Relaxed point defects in TiFeGe2 (Pbam)

Each is one defect in a periodic cell, named by the atoms that it adds and removes. Nearby atoms may have rearranged, and its site needn't be the most stable one. Unless it was free, the lattice is the bulk crystal's, which may come from another functional.

P in place of one Ti atom (Fe24Ge48PTi23), relaxed in r2SCAN:
96
Lattice="8.9863 0 7.8423 0 -9.8085 -7.8423 17.9727 -19.6171 -15.6846" pbc="T T T"
Fe 17.17 -26.994 -21.576
Ge 17.596 -25.696 -19.595
Ti 23.977 -28.979 -17.598
Fe 21.712 -26.934 -17.629
Ti 19.486 -24.957 -17.589
Ti 16.434 -24.075 -17.563
Fe 14.219 -22.088 -17.619
Ge 25.709 -28.457 -15.685
Ti 24.019 -26.303 -15.685
Ge 21.221 -25.471 -15.685
Ge 18.308 -23.346 -15.685
Ti 16.442 -21.384 -15.685
Ge 13.824 -20.771 -15.685
Fe 22.454 -24.517 -13.769
Ti 11.946 -20.043 -13.802
Fe 17.936 -19.619 -13.757
Ti 14.991 -19.171 -13.771
Fe 18.707 -22.041 -13.727
Ge 20.925 -22.705 -13.029
Ge 16.425 -21.431 -13.024
Ge 10.512 -17.804 -13.029
Ge 14.988 -16.509 -13.022
Ge 23.694 -23.64 -11.768
Ge 22.815 -20.797 -11.767
Ge 19.213 -20.478 -11.774
Ge 16.747 -18.725 -11.77
Ge 8.61 -15.888 -11.774
Ge 12.246 -15.578 -11.763
Ge 13.106 -18.416 -11.746
Ge 20.931 -22.69 -10.501
Ge 25.411 -21.431 -10.503
Ge 19.499 -17.804 -10.497
Ge 15.004 -16.517 -10.497
Fe 17.968 -19.619 -9.772
Ti 15.037 -19.205 -9.785
Fe 17.21 -17.199 -9.77
Ti 10.497 -15.096 -9.764
Fe 13.469 -14.708 -9.769
Fe 5.239 -12.301 -9.788
Fe 9.731 -12.223 -9.771
Ti 20.933 -20.043 -9.725
Fe 12.715 -17.133 -9.737
Ti 7.454 -14.285 -9.711
Ge 16.742 -18.677 -7.842
Ge 22.124 -18.417 -7.842
Ti 19.491 -17.816 -7.842
Ti 15.024 -16.447 -7.842
Ge 17.632 -15.883 -7.842
Ge 12.224 -15.596 -7.842
Ge 14.683 -13.749 -7.842
Ge 9.313 -13.552 -7.842
Ti 11.945 -12.878 -7.842
Ti 7.469 -11.601 -7.842
Ge 4.854 -11.024 -7.842
Ge 10.204 -10.741 -7.842
Ti 16.434 -14.267 -5.964
Ti 2.96 -10.23 -6.006
Fe 17.21 -17.199 -5.914
Fe 21.712 -17.126 -5.898
Ti 19.486 -15.148 -5.938
Fe 13.469 -14.708 -5.916
Fe 14.219 -12.28 -5.908
Fe 9.731 -12.223 -5.913
Fe 8.982 -9.811 -5.913
Ti 6.051 -9.396 -5.9
Ge 11.944 -12.882 -5.184
Ge 7.454 -11.635 -5.187
Ge 1.485 -7.954 -5.205
Ge 6.017 -6.708 -5.188
Ge 14.708 -13.831 -3.917
Ge 18.316 -13.52 -3.914
Ge 13.828 -10.988 -3.917
Ge 10.227 -10.669 -3.911
Ge 7.76 -8.916 -3.915
Ge 4.12 -8.607 -3.939
Ge 3.26 -5.77 -3.921
Ge 11.939 -12.897 -2.656
Ge 16.441 -11.635 -2.656
Ge 6.002 -6.7 -2.663
Ge 10.471 -7.954 -2.637
Fe 8.184 -7.377 -1.951
Fe 8.95 -9.811 -1.928
Fe 4.481 -4.9 -1.916
Ti 11.946 -10.23 -1.836
Ge 13.412 -8.639 0
P 11.027 -8.538 0
Ge 8.745 -6.161 0
Ge 5.721 -3.964 0
Ti 2.978 -3.131 0
Ge 1.169 -1.075 0
Fe 12.715 -7.325 1.895
Ti 10.497 -5.287 1.922
Ti 7.454 -4.477 1.868
Fe 5.239 -2.493 1.946
Ge 9.33 -3.712 3.914
Fe 9.72 -2.424 5.885

P in place of one Fe atom (Fe23Ge48PTi24, net moment 2.8 μB), relaxed in r2SCAN:
96
Lattice="8.9863 0 7.8423 0 -9.8085 -7.8423 17.9727 -19.6171 -15.6846" pbc="T T T"
Fe 17.295 -27.231 -21.576
Ge 17.597 -25.73 -19.641
Ti 23.946 -28.983 -17.64
Fe 21.726 -26.927 -17.617
Ti 19.492 -24.962 -17.573
Ti 16.446 -24.076 -17.575
Fe 14.204 -22.111 -17.629
Ge 25.626 -28.528 -15.706
Ti 23.978 -26.319 -15.688
Ge 21.23 -25.468 -15.683
Ti 16.418 -21.422 -15.708
Ge 13.805 -20.799 -15.697
Ge 18.331 -23.316 -15.625
Fe 22.464 -24.522 -13.762
P 18.491 -19.436 -13.839
Ti 14.917 -19.193 -13.784
Fe 18.686 -21.775 -13.743
Fe 8.249 -17.199 -13.748
Ge 16.378 -21.37 -13.057
Ge 15.049 -16.531 -13.056
Ge 20.885 -22.708 -13.047
Ge 10.524 -17.825 -13.014
Ge 23.683 -23.636 -11.761
Ge 22.788 -20.817 -11.768
Ge 13.15 -18.419 -11.76
Ge 8.698 -15.907 -11.755
Ge 12.243 -15.609 -11.763
Ge 19.313 -20.631 -11.655
Ge 16.634 -18.743 -11.734
Ge 20.911 -22.733 -10.5
Ge 25.402 -21.427 -10.512
Ge 15.02 -16.529 -10.508
Ge 19.513 -17.833 -10.443
Fe 17.958 -19.615 -9.818
Fe 17.229 -17.186 -9.78
Fe 12.737 -17.133 -9.781
Fe 13.476 -14.726 -9.766
Fe 5.243 -12.284 -9.779
Fe 9.705 -12.279 -9.76
Ti 20.951 -20.066 -9.7
Ti 10.506 -15.171 -9.73
Ti 7.469 -14.267 -9.733
Ge 10.183 -10.751 -7.861
Ge 16.763 -18.679 -7.85
Ge 22.108 -18.44 -7.846
Ti 19.484 -17.814 -7.816
Ti 15.004 -16.506 -7.839
Ge 17.624 -15.869 -7.838
Ge 12.248 -15.667 -7.839
Ge 14.704 -13.769 -7.846
Ge 9.323 -13.567 -7.826
Ti 11.943 -12.923 -7.841
Ti 7.468 -11.614 -7.836
Ge 4.848 -10.984 -7.834
Ti 16.456 -14.246 -5.95
Ti 11.92 -10.254 -5.965
Ti 6.033 -9.357 -5.953
Fe 21.714 -17.131 -5.904
Ti 19.49 -15.175 -5.946
Fe 13.487 -14.7 -5.923
Fe 14.187 -12.295 -5.914
Fe 9.728 -12.215 -5.909
Ti 3.004 -10.207 -5.931
Fe 8.98 -9.814 -5.914
Ge 11.929 -12.901 -5.187
Ge 7.435 -11.614 -5.184
Ge 6.062 -6.685 -5.18
Ge 1.69 -7.807 -5.041
Ge 18.255 -13.48 -3.974
Ge 14.73 -13.792 -3.927
Ge 13.776 -11.006 -3.923
Ge 10.197 -10.698 -3.915
Ge 7.767 -8.915 -3.918
Ge 4.218 -8.594 -3.919
Ge 3.3 -5.727 -3.919
Ge 11.934 -12.909 -2.654
Ge 16.43 -11.593 -2.661
Ge 6.042 -6.691 -2.655
Ge 10.521 -8.023 -2.641
Fe 0.711 -2.486 -1.967
Ti 11.983 -10.251 -1.935
Fe 8.96 -9.822 -1.896
Fe 8.238 -7.395 -1.914
Fe 4.499 -4.894 -1.915
Ti 14.975 -9.36 -1.839
Ge 1.295 -1.02 -0.125
Ge 13.126 -8.629 0.001
Ti 10.495 -8.052 0.026
Ge 5.731 -3.959 -0.001
Ti 2.994 -3.118 0.004
Ge 8.632 -6.12 0.054
Fe 12.806 -7.306 1.932
Ti 10.515 -5.328 1.887
Ti 7.461 -4.456 1.896
Fe 5.222 -2.499 1.937
Ge 9.311 -3.746 3.894

P in place of one Ge atom (Fe24Ge47PTi24), relaxed in r2SCAN:
96
Lattice="8.9863 0 7.8423 0 -9.8085 -7.8423 17.9727 -19.6171 -15.6846" pbc="T T T"
Ge 17.644 -25.709 -19.611
Ti 23.992 -28.984 -17.578
Fe 21.722 -26.94 -17.619
Ti 19.495 -24.962 -17.574
Ti 16.447 -24.078 -17.572
Fe 14.224 -22.104 -17.623
Ge 25.726 -28.475 -15.685
Ti 23.991 -26.309 -15.685
Ge 21.234 -25.466 -15.685
Ge 18.319 -23.34 -15.685
Ti 16.45 -21.408 -15.685
Ge 13.815 -20.804 -15.685
Fe 26.218 -26.997 -13.753
Fe 22.463 -24.521 -13.758
Fe 17.975 -19.615 -13.765
Ti 15.006 -19.175 -13.792
Fe 18.717 -22.032 -13.742
Fe 8.245 -17.204 -13.747
Ge 20.923 -22.717 -13.024
Ge 16.435 -21.423 -13.027
Ge 10.527 -17.811 -13.026
Ge 15.023 -16.51 -13.031
Ge 23.705 -23.64 -11.769
Ge 22.804 -20.807 -11.765
Ge 19.197 -20.502 -11.754
Ge 16.743 -18.731 -11.766
Ge 13.149 -18.422 -11.763
Ge 8.657 -15.9 -11.759
Ge 12.237 -15.596 -11.756
Ge 20.922 -22.714 -10.497
Ge 25.421 -21.423 -10.5
Ge 19.514 -17.811 -10.501
Ge 15.021 -16.516 -10.501
Fe 17.973 -19.625 -9.761
Fe 17.232 -17.204 -9.78
Fe 12.736 -17.13 -9.78
Fe 13.478 -14.712 -9.767
Fe 5.238 -12.298 -9.782
Ti 20.938 -20.066 -9.741
Ti 15.009 -19.175 -9.736
Ti 10.5 -15.133 -9.692
Ti 7.481 -14.253 -9.693
Fe 9.713 -12.287 -9.709
Ge 16.742 -18.684 -7.842
Ge 22.121 -18.446 -7.842
Ti 19.494 -17.818 -7.842
Ti 15.001 -16.506 -7.842
Ge 17.624 -15.888 -7.842
Ge 12.267 -15.666 -7.842
Ge 14.702 -13.766 -7.842
P 9.328 -13.552 -7.842
Ti 11.887 -12.93 -7.842
Ti 7.511 -11.649 -7.842
Ge 4.858 -10.989 -7.842
Ge 10.227 -10.723 -7.842
Ti 19.495 -15.153 -5.953
Ti 16.447 -14.269 -5.955
Fe 9.713 -12.287 -5.975
Fe 21.722 -17.131 -5.908
Fe 13.478 -14.712 -5.917
Fe 14.224 -12.296 -5.904
Ti 11.952 -10.257 -5.943
Fe 8.987 -9.816 -5.923
Ti 6.022 -9.366 -5.949
Ge 11.935 -12.905 -5.188
Ge 7.449 -11.612 -5.186
Ge 1.54 -7.998 -5.188
Ge 6.035 -6.708 -5.183
Ge 14.719 -13.832 -3.915
Ge 18.305 -13.509 -3.91
Ge 13.818 -10.998 -3.92
Ge 10.211 -10.693 -3.931
Ge 7.757 -8.923 -3.918
Ge 4.163 -8.614 -3.921
Ge 3.251 -5.787 -3.928
Ge 11.936 -12.909 -2.661
Ge 16.435 -11.612 -2.656
Ge 10.527 -7.998 -2.654
Ge 6.036 -6.702 -2.654
Ti 11.956 -10.252 -1.894
Fe 8.989 -9.806 -1.92
Fe 8.246 -7.38 -1.931
Fe 4.49 -4.904 -1.926
Ge 13.135 -8.637 0
Ti 10.507 -8.006 0
Ge 8.643 -6.061 0
Ge 5.703 -3.959 0
Ti 2.974 -3.11 0
Ge 1.235 -0.945 0
Ti 10.5 -5.325 1.849
Fe 12.736 -7.321 1.937
Ti 7.481 -4.445 1.851
Fe 5.238 -2.49 1.94
Ti 2.97 -0.443 1.894
Ge 9.318 -3.7 3.91
Fe 9.731 -2.415 5.9
